Crystal record: TaIrAl (Imma)

This crystal was derived from TiCuAl (Imma; itself a constructed crystal) by replacing Ti by Ta, then replacing Cu by Ag, then replacing Ag by Ir.

r2SCAN: meta-GGA DFT, gave the structure
HSE06: hybrid DFT, relaxed for itself
PBEsol: plane-wave DFT, relaxed for itself
PET-OMat-S: machine-learned potential, relaxed for itself

Computing times, on virtual CPUs of a shared AMD EPYC server
Method | k-points | One run
r2SCAN | 10×10×10 | 80 s on 1 CPU
PBEsol | 10×10×10 | 39 s on 1 CPU
r2SCAN+rVV10 | 10×10×10 | 1.9 min on 2 CPUs
HSE06 | 8×8×8 | 93 s on 6 CPUs
HSEsol | 8×8×8 | 35 s on 6 CPUs
PET-OMat-S | n/a | under 1 s on 1 CPU
One run is the wall time to compute the 6-atom cell from scratch, at fixed geometry with those k-points, plus any analysis of its bands, orbitals and charges, which differs between methods.

HSE06 tends to make a metal's bands too wide and its moments too large, so a GGA is often nearer to measurement. The density of states is a broadened average over interpolated bands, and can be 20% or more from the value at the Fermi level itself.

data_TaIrAl
_symmetry_space_group_name_H-M 'Imma'
_symmetry_Int_Tables_number 74
_cell_length_a 4.991
_cell_length_b 5.275
_cell_length_c 6.961
_cell_angle_alpha 90
_cell_angle_beta 90
_cell_angle_gamma 90
loop_
_atom_site_label
_atom_site_fract_x
_atom_site_fract_y
_atom_site_fract_z
Al1 0.25 0.25 0.75
Ta1 0 0.25 0.1223
Ir1 0 0 0.5

At 0 K, r2SCAN finds no imaginary vibration at the zone centre, though HSE06 finds a vibration that is very soft or unstable.

Property | r2SCAN | HSE06 | PBEsol | PET-OMat-S
Formation energy (eV/atom) | −0.662 | −0.722 | −0.576 | −0.587
Volume per atom (Å³) | 15.28 | 15.19 | 15.13 | 15.51
Bulk modulus (GPa) | n/a | n/a | 244 | 221
Density of states at E_F (states/eV per atom) | 0.79 | 0.61 | 0.88 | n/a
Shear modulus (GPa) | n/a | n/a | 113 | 95
Debye temperature from elasticity (K) | n/a | n/a | 374 | 344
Highest phonon at Γ (cm⁻¹) | 544 | 544 | 544 | 521

It has no band gap in r2SCAN, and the states at the Fermi level are mainly Ta d and Ir d. It has none in HSE06 or HSEsol either.